Relaxed structures: amorphous B70Ca30 oxide

A learned potential made each cell by melting and quenching, and DFT then relaxed it at 0 K.

A cell of the glass, with its volume free (B30Ca13O58), relaxed in r2SCAN+rVV10:
101
Lattice="10.3949 0 0 0 10.3949 0 0 0 10.3949" pbc="T T T"
O 2.598 2.094 0.142
O 9.042 7.333 0.225
B 9.235 2.99 0.435
O 4.459 5.684 0.383
B 6.636 9.022 0.45
O 2.211 8.272 0.523
O 1.327 5.156 0.615
B 10.116 0.654 0.782
O 7.23 10.188 0.824
B 3.262 2.598 1.163
O 6.368 7.987 1.246
O 9.452 1.81 1.292
Ca 6.649 1.931 1.298
O 8.857 4.048 1.356
Ca 7.529 6.092 1.451
B 1.621 4.252 1.614
Ca 0.25 8.023 1.615
B 2.906 8.653 1.6
B 4.672 5.577 1.698
O 3.922 9.506 1.7
O 2.916 3.813 1.822
O 0.17 10.208 1.759
O 4.297 1.894 1.864
O 5.609 4.677 2.19
O 0.708 3.79 2.495
B 9.658 4.188 2.549
O 4.188 6.554 2.55
O 9.615 5.65 2.787
O 2.402 8.035 2.858
B 3.918 1.337 3.107
B 3.051 6.908 3.215
Ca 5.491 8.693 3.167
Ca 0.399 1.251 3.403
O 6.911 3.35 3.502
B 5.693 4.076 3.46
O 2.697 1.548 3.638
O 9.261 3.348 3.693
O 6.92 6.828 3.675
O 4.978 0.7 3.772
B 9.438 6.354 3.926
O 9.974 7.622 3.885
O 2.651 6.099 4.234
B 8.049 3.189 4.261
O 4.791 4.097 4.413
Ca 2.531 3.685 4.562
B 7.331 6.298 4.807
O 8.648 5.841 4.967
O 0.186 9.759 4.968
B 4.614 0.27 5.103
B 1.575 6.343 5.104
B 0.043 8.323 5.105
O 4.356 9.37 5.28
O 0.94 5.245 5.491
O 1.319 7.65 5.494
O 7.98 2.792 5.575
O 10.093 1.559 5.804
O 4.562 1.293 6.034
O 6.532 6.158 5.971
B 10.052 0.099 6.125
O 9.413 8.025 6.138
B 8.981 2.222 6.339
O 7.055 8.489 6.26
B 8.35 8.89 6.258
O 8.603 10.222 6.33
O 3.006 2.93 6.696
Ca 5.151 4.064 6.689
B 6.414 7.345 6.674
B 3.475 1.666 6.875
Ca 2.696 9.11 6.879
Ca 10.018 5.936 7.159
O 0.404 10.129 7.347
O 8.91 2.301 7.7
O 5.586 7.387 7.703
O 2.978 0.789 7.792
O 6.55 2.891 8.128
B 0.161 8.974 8.149
O 8.297 4.525 8.234
O 1.078 8.01 8.254
B 7.96 3.139 8.51
O 4.425 5.108 8.497
O 8.218 6.774 8.469
Ca 1.088 1.918 8.564
O 0.999 5.086 8.68
B 5.309 8.321 8.685
O 9.266 8.825 8.712
B 7.625 5.554 8.842
O 4.008 8.611 8.808
Ca 7.965 0.364 9.025
B 5.758 2.522 9.248
Ca 2.728 6.619 9.373
B 8.84 7.654 9.356
O 6.35 8.896 9.413
O 5.675 1.233 9.582
B 5.117 4.903 9.667
O 6.608 5.486 9.704
O 10.257 0.545 9.849
O 8.105 2.687 9.903
B 0.706 4.565 9.858
Ca 3.722 0.129 10.029
O 0.003 3.395 10.022
O 5.249 3.481 10.086

A cell of the glass, with its volume free (B30Ca13O58), relaxed in r2SCAN+rVV10:
101
Lattice="10.6013 0 0 0 10.6013 0 0 0 10.6013" pbc="T T T"
B 10.04 0.232 0.067
O 2.03 2.356 0.492
O 10.411 3.272 0.776
O 5.939 4.896 0.75
O 7.842 8.26 0.877
Ca 3.897 3.636 0.953
O 8.319 4.293 1.015
O 2.197 5.236 1.183
B 1.052 2.813 1.263
O 4.018 10.386 1.303
O 10.421 10.422 1.299
B 5.412 10.507 1.281
B 6.998 7.433 1.499
B 9.428 3.779 1.619
O 5.646 7.729 1.607
B 7.116 4.899 1.654
O 1.938 9.616 1.849
O 7.502 6.268 2.039
O 3.462 7.003 1.982
B 0.589 9.561 2.131
B 2.717 5.795 2.318
B 3.151 10.019 2.304
O 6.225 10.546 2.31
Ca 8.396 9.773 2.535
B 4.721 7.221 2.554
O 1.18 2.782 2.675
O 4.797 2.869 2.945
O 6.774 4.286 2.91
O 9.635 3.8 2.989
O 10.521 8.821 2.983
B 5.996 3.263 3.37
O 2.731 5.268 3.546
B 0.249 3.393 3.559
O 3.541 10.155 3.61
O 5.012 6.982 3.831
O 8.391 0.498 4.324
Ca 7.113 6.307 4.315
Ca 5.818 0.359 4.435
Ca 2.902 3.068 4.352
O 6.631 2.625 4.473
O 7.532 8.548 4.492
O 2.271 8.436 4.745
O 0.588 3.513 4.835
B 3.06 9.483 4.791
Ca 0.086 7.877 5.048
B 9.117 1.161 5.194
B 7.653 3.132 5.233
Ca 3.277 6.523 5.406
O 9.094 6.218 5.504
O 4.37 1.71 5.626
O 10.358 0.721 5.651
O 7.576 4.423 5.732
B 7.769 9.075 5.691
O 2.059 1.15 5.78
O 8.664 2.377 5.752
O 3.645 9.989 5.945
B 3.398 0.774 6.284
B 0.828 1.207 6.322
O 3.174 4.295 6.318
B 8.766 5.191 6.266
O 6.765 9.871 6.311
O 8.956 8.912 6.385
O 1.204 6.372 6.493
Ca 0.886 4.244 6.929
B 4.364 4.391 6.929
B 4.866 1.937 7.004
O 5.005 5.652 7.055
O 6.242 1.405 7.179
B 6.902 0.232 7.291
O 5.081 3.325 7.39
O 9.239 4.757 7.464
O 0.235 8.233 7.498
O 3.794 1.155 7.65
O 0.728 1.76 7.626
B 9.441 8.33 7.565
B 0.816 6.934 7.668
Ca 7.345 3.492 8.033
O 3.315 7.071 8.068
B 4.682 6.444 8.202
O 5.321 7.817 8.338
O 7.718 0.012 8.362
B 3.97 8.247 8.523
B 10.44 1.393 8.622
O 8.712 7.83 8.553
O 9.177 1.863 8.652
O 0.777 6.295 8.882
B 8.16 1.049 9.349
O 7.047 5.386 9.281
O 3.406 9.118 9.32
O 4.692 5.722 9.513
Ca 6.971 8.804 9.544
O 0.319 0.543 9.621
Ca 9.217 5.885 9.587
O 7.092 1.945 9.715
Ca 2.985 0.683 9.799
B 5.945 5.337 10.032
B 5.886 1.445 10.157
O 4.771 2.145 10.216
Ca 2.528 6.909 10.306
O 8.705 0.354 10.491
O 5.891 0.077 10.553

A cell of the glass, with its volume free (B30Ca13O58), relaxed in r2SCAN+rVV10:
101
Lattice="10.4949 0 0 0 10.4949 0 0 0 10.4949" pbc="T T T"
B 2.42 6.324 0.143
B 7.521 1.171 0.163
O 5.886 8.026 0.324
O 8.423 5.489 0.475
O 10.268 6.916 0.513
O 3.676 3.563 0.653
O 3.632 5.994 0.74
B 8.913 6.712 0.653
O 1.977 7.575 0.696
B 4.329 4.769 0.782
O 3.463 10.251 0.769
Ca 10.454 0.83 0.889
B 0.637 7.967 0.877
O 5.647 4.804 1.001
O 8.139 7.78 1.071
B 2.47 3.159 1.157
O 7.877 0.584 1.346
B 6.774 7.719 1.299
O 0.244 9.098 1.438
O 2.391 1.795 1.57
O 1.507 3.984 1.616
B 3.179 0.635 1.725
Ca 3.97 8.157 1.777
B 6.963 0.183 2.317
O 8.658 3.169 2.25
Ca 7.292 4.953 2.545
O 6.285 7.41 2.541
O 5.784 0.77 2.582
O 7.36 9.536 2.952
O 3.446 0.346 3.085
O 0.266 1.098 3.344
Ca 9.331 8.307 3.267
O 9.187 6.001 3.426
B 4.859 0.135 3.514
B 9.017 2.895 3.478
B 6.399 8.601 3.54
Ca 1.501 3.042 3.615
O 5.083 9.159 3.574
O 2.959 6.557 3.68
B 10.065 5.159 3.932
B 1.556 6.684 3.919
O 0.98 7.861 3.917
B 9.684 0.746 4.147
O 8.664 1.733 4.236
O 9.843 3.796 4.23
O 0.936 5.459 4.199
O 6.245 3.867 4.289
O 3.834 3.648 4.425
B 5.054 4.385 4.425
Ca 1.637 9.964 4.456
O 7.049 8.038 4.689
O 4.891 5.752 4.767
B 3.72 6.495 4.819
O 9.623 10.042 4.764
O 5.04 0.73 4.857
B 3.619 2.951 5.594
O 2.405 2.335 5.652
O 3.582 9.552 5.825
B 7.566 8.27 5.915
B 4.619 10.454 5.902
Ca 7.027 2.244 5.963
O 3.305 7.064 5.987
O 1.1 0.533 6.333
O 8.248 7.139 6.373
O 4.533 2.977 6.593
B 1.76 1.602 6.7
B 3.822 8.346 6.749
O 7.708 4.457 6.797
Ca 6.057 6.019 6.816
O 5.271 8.191 6.822
O 7.374 9.332 6.757
O 5.305 0.094 7.1
B 9.388 6.959 7.136
Ca 9.761 10.183 7.285
O 8.703 1.619 7.42
O 10.274 7.927 7.371
B 6.018 9.317 7.402
B 8.766 4.558 7.595
O 9.67 5.657 7.605
Ca 1.682 6.792 7.735
O 1.924 2.112 7.956
B 4.559 3.34 7.971
O 3.124 8.44 7.955
O 4.814 4.589 8.298
O 6.818 2.591 8.495
B 8.342 2.301 8.553
O 8.959 3.689 8.676
O 6.069 9.219 8.842
O 4.557 2.221 8.862
O 6.675 6.865 8.877
Ca 3.367 10.393 9.002
B 1.141 1.616 9.065
O 0.95 0.272 9.189
B 5.854 1.961 9.224
B 6.247 8 9.421
Ca 6.795 4.749 9.607
O 1.82 5.704 9.642
O 8.543 1.605 9.876
O 0.776 2.489 9.998
O 6.183 1.241 10.328
Ca 0 4.473 10.412

A cell of the glass, with its volume free (B30Ca13O58), relaxed in r2SCAN+rVV10:
101
Lattice="10.5229 0 0 0 10.5229 0 0 0 10.5229" pbc="T T T"
O 3.527 8.372 0.128
O 7.687 1.655 0.172
Ca 4.772 3.243 0.199
O 5.731 7.6 0.296
O 2.249 2.969 0.376
O 9.512 0.138 0.473
O 4.243 0.011 0.91
Ca 1.196 0.996 0.925
B 8.538 0.996 0.94
B 3.334 9.498 0.945
B 6.715 5.473 1.116
Ca 0.594 4.648 1.254
O 6.875 9.409 1.269
B 5.98 8.392 1.47
O 5.592 4.885 1.628
O 2.18 9.548 1.619
O 0.167 6.988 1.723
Ca 8.727 8.089 1.754
O 5.37 1.85 1.935
Ca 7.402 3.218 1.867
O 7.498 6.291 1.855
B 4.644 0.73 2.081
O 9.807 3.152 2.225
O 8.498 1.173 2.363
O 5.366 8.121 2.644
B 9.537 2.053 3.037
O 2.429 4.532 3.019
B 0.636 6.945 2.963
O 0.267 1.187 3.166
O 2.01 6.918 3.193
O 4.438 0.138 3.298
Ca 6.818 10.465 3.343
O 2.384 2.203 3.529
B 2.861 3.5 3.766
Ca 6.311 6.148 3.787
Ca 3.47 8.59 3.811
O 7.467 4.13 3.885
B 2.427 5.735 3.925
B 1.207 1.624 4.011
O 8.294 8.954 3.953
O 10.321 6.763 4.056
O 9.014 2.341 4.446
O 3.751 5.988 4.46
B 8.152 3.428 4.76
O 3.754 3.63 4.825
O 1.473 5.377 4.979
B 0.347 6.096 5.139
Ca 3.966 1.27 5.161
B 4.294 4.941 5.227
B 7.943 8.583 5.201
O 2.352 10.029 5.227
O 6.202 1.104 5.317
O 1.074 1.487 5.389
O 7.08 7.601 5.52
B 1.496 0.223 5.931
O 5.293 5.131 6.034
O 7.967 3.685 6.127
O 8.439 9.512 6.274
O 10.274 6.225 6.379
B 6.64 1.24 6.498
Ca 9.467 1.242 6.619
O 3.923 8.299 6.776
O 1.843 7.137 6.929
O 0.916 0.043 7.162
O 4.261 0.129 7.292
B 0.546 6.807 7.338
B 2.656 8.153 7.332
B 8.428 3.984 7.355
Ca 6.341 6.677 7.439
B 4.686 9.302 7.445
O 7.229 1.363 7.588
B 8.591 9.173 7.602
O 9.59 3.287 7.735
O 8.432 7.899 8.023
O 7.863 4.869 8.212
O 5.731 8.957 8.17
O 2.28 8.964 8.357
B 1.609 10.266 8.44
B 3.881 0.885 8.489
O 8.981 10.191 8.495
O 0.102 7.053 8.585
O 2.56 0.793 8.828
O 1.07 3.392 8.861
B 10.266 3.675 8.883
O 4.791 1.58 9.146
B 9.256 7.433 9.141
O 3.282 4.257 9.168
O 4.23 6.44 9.409
O 0.67 10.221 9.54
Ca 6.512 0.103 9.622
B 8.314 5.109 9.646
B 2.177 3.498 9.669
B 3.15 5.568 9.66
B 9.781 9.901 9.721
O 9.611 4.295 9.889
O 8.623 6.451 9.889
O 9.554 8.528 10.095
B 4.512 7.486 10.291
O 2.095 5.858 10.406
Ca 1.271 7.935 10.44
O 7.221 4.708 10.521

A cell of the glass, with its volume free (B30Ca12O57), relaxed in r2SCAN+rVV10:
99
Lattice="10.4703 0 0 0 10.4703 0 0 0 10.4703" pbc="T T T"
O 1.293 5.718 0.097
O 9.618 1.872 0.196
O 3.789 8.484 0.16
O 9.711 6.822 0.519
B 3.721 1.157 0.719
O 8.214 0.001 0.927
Ca 9.951 4.402 0.923
O 4.813 2.098 1.029
O 6.7 6.774 0.95
O 4.349 6.333 1.139
B 5.697 5.97 1.189
B 3.93 7.684 1.19
B 9.335 0.865 1.294
O 0.08 10.445 1.312
O 5.816 4.622 1.592
O 2.838 0.825 1.654
O 1.42 8.667 1.88
B 5.738 1.724 1.995
Ca 3.645 4.09 2.043
Ca 8.218 8.033 2.014
B 6.861 3.94 2.149
B 0.263 9.427 2.215
O 8.069 4.58 2.333
O 5.685 0.455 2.434
O 6.686 2.618 2.438
O 9.198 1.583 2.533
O 3.62 8.073 2.52
B 2.414 8.668 2.841
O 0.298 3.378 2.928
B 10.316 2.064 3.218
O 1.833 5.103 3.191
O 9.928 9.07 3.209
B 8.559 5.211 3.529
O 9.177 6.37 3.477
B 6.09 10.147 3.501
O 7.187 9.42 3.577
Ca 2.641 0.894 3.929
O 3.935 2.819 3.868
B 1.081 4.093 3.876
O 3.989 5.679 3.998
O 0.429 1.314 4.127
B 2.625 5.824 4.113
O 2.222 9.168 4.064
Ca 8.95 0.137 4.631
O 6.104 4.963 4.612
O 5.141 10.144 4.558
O 8.38 4.459 4.675
Ca 0.019 7.582 5.019
O 2.092 6.606 5.055
Ca 3.929 8.123 5.081
B 3.946 3.003 5.185
O 1.211 3.895 5.16
B 7.141 4.373 5.237
B 4.827 5.281 5.171
O 4.153 4.163 5.889
B 5.578 10.123 5.911
O 3.653 1.836 5.963
O 4.875 6.38 6.144
O 10.352 9.615 6.098
O 6.769 0.348 6.164
O 6.981 3.538 6.319
O 1.807 0.55 6.46
B 2.567 1.607 6.758
O 4.862 9.414 6.767
B 0.963 9.943 6.784
Ca 1.943 5.155 6.87
B 8.111 3.089 6.956
B 5.819 6.715 7.139
O 7.119 6.708 7.078
O 9.193 3.882 7.173
O 0.564 6.952 7.348
B 6.939 1.068 7.365
O 8.149 1.796 7.371
O 2.315 2.563 7.749
O 1.478 9.172 7.833
B 0.923 7.917 8.181
O 6.068 1.115 8.356
B 1.085 2.627 8.399
B 9.639 4.187 8.425
O 5.112 7.07 8.372
O 0.577 3.884 8.576
O 0.462 1.472 8.72
B 4.546 5.885 8.901
O 3.11 5.837 8.953
Ca 4.628 2.771 9.079
Ca 5.204 9.461 9.057
O 5.352 4.885 9.211
O 9.196 10.468 9.228
Ca 7.64 6.644 9.296
O 8.934 4.689 9.409
B 9.834 1.161 9.519
O 0.854 7.865 9.575
O 7.387 8.971 9.728
O 3.683 0.785 9.878
B 2.44 5.128 9.984
B 8.207 9.953 10.1
Ca 1.923 9.852 10.337
O 2.831 3.925 10.398
B 0.427 6.827 10.394

A cell of the glass, with its volume free (B30Ca13O58), relaxed in r2SCAN+rVV10:
101
Lattice="10.488 0 0 0 10.488 0 0 0 10.488" pbc="T T T"
O 0.403 5.29 0.047
O 2.733 7.97 0.121
O 5.164 10 0.233
B 8.002 3.416 0.413
B 10.372 4.048 0.383
O 5.73 6.707 0.582
O 7.42 2.205 0.681
O 8.938 4.111 1.084
O 8.624 9.882 1.131
B 4.529 0.201 1.244
O 9.372 7.527 1.202
O 0.803 3.322 1.312
Ca 1.2 6.995 1.397
B 9.444 8.861 1.425
O 3.11 5.659 1.468
O 4.003 3.488 1.61
O 5.092 1.328 1.785
O 0.276 1.104 1.948
Ca 4.173 7.753 1.92
O 3.464 10.123 1.901
B 3.896 4.786 2.095
O 0.213 9.207 2.116
B 0.367 2.466 2.281
Ca 7.275 0.565 2.53
B 4.28 2.365 2.488
B 0.7 10.408 2.535
Ca 9.022 5.77 2.616
O 3.014 1.783 2.935
O 6.116 8.782 2.887
B 3.005 0.365 3.085
O 4.668 5.173 3.183
B 6.847 7.86 3.341
O 10.362 2.986 3.446
O 0.573 6.134 3.492
O 2.476 7.641 3.509
O 1.68 10.408 3.505
O 4.998 2.838 3.709
O 8.106 2.164 3.819
O 7.51 6.899 3.804
B 9.034 3.109 3.968
B 5.208 4.199 4.014
B 1.49 6.952 4.073
O 3.915 0.036 4.276
O 8.818 4.296 4.641
O 6.225 0.091 4.942
O 8.517 9.879 4.898
B 5 9.986 4.908
O 5.844 4.479 5.138
Ca 3.291 2.064 5.317
O 1.271 7.128 5.509
Ca 2.418 9.13 5.507
B 9.703 10.108 5.525
Ca 0.31 4.902 5.552
O 10.211 0.866 5.718
O 4.692 8.874 5.668
B 7.317 9.89 5.743
Ca 6.876 2.505 5.788
O 0.061 9.066 5.874
O 2.699 4.335 6.042
B 0.032 7.672 5.967
Ca 7.512 5.985 6.083
O 6.972 8.553 6.141
O 1.126 2.703 6.168
B 5.684 8.061 6.275
O 9.61 6.878 6.469
B 0.148 1.819 6.581
O 5.428 6.851 6.708
O 2.528 0.454 6.822
O 7.58 0.306 6.884
B 2.046 3.573 6.964
O 4.837 2.236 7.116
Ca 4.667 4.804 7.146
O 7.006 4.101 7.388
O 10.008 2.045 7.765
O 10.122 4.478 7.779
B 7.054 0.29 8.139
B 2.53 0.583 8.148
O 2.26 3.453 8.246
B 4.632 1.888 8.409
B 10.132 3.32 8.418
O 1.845 8.283 8.407
B 7.424 4.657 8.533
O 6.07 9.91 8.485
O 7.721 5.925 8.737
B 0.915 9.283 8.765
O 1.445 0.093 8.933
O 3.547 1.151 8.892
O 4.114 8.819 8.858
O 7.57 1.233 9.009
Ca 9.74 6.659 8.976
O 10.133 9.043 9.056
O 4.524 5.27 9.385
B 2.922 8.324 9.358
B 5.095 9.594 9.403
O 5.459 2.245 9.477
O 7.445 3.693 9.642
B 6.806 2.191 9.747
O 10.135 3.072 9.785
Ca 9.704 0.67 9.973
B 5.179 6.01 10.187
Ca 2.584 4.085 10.317
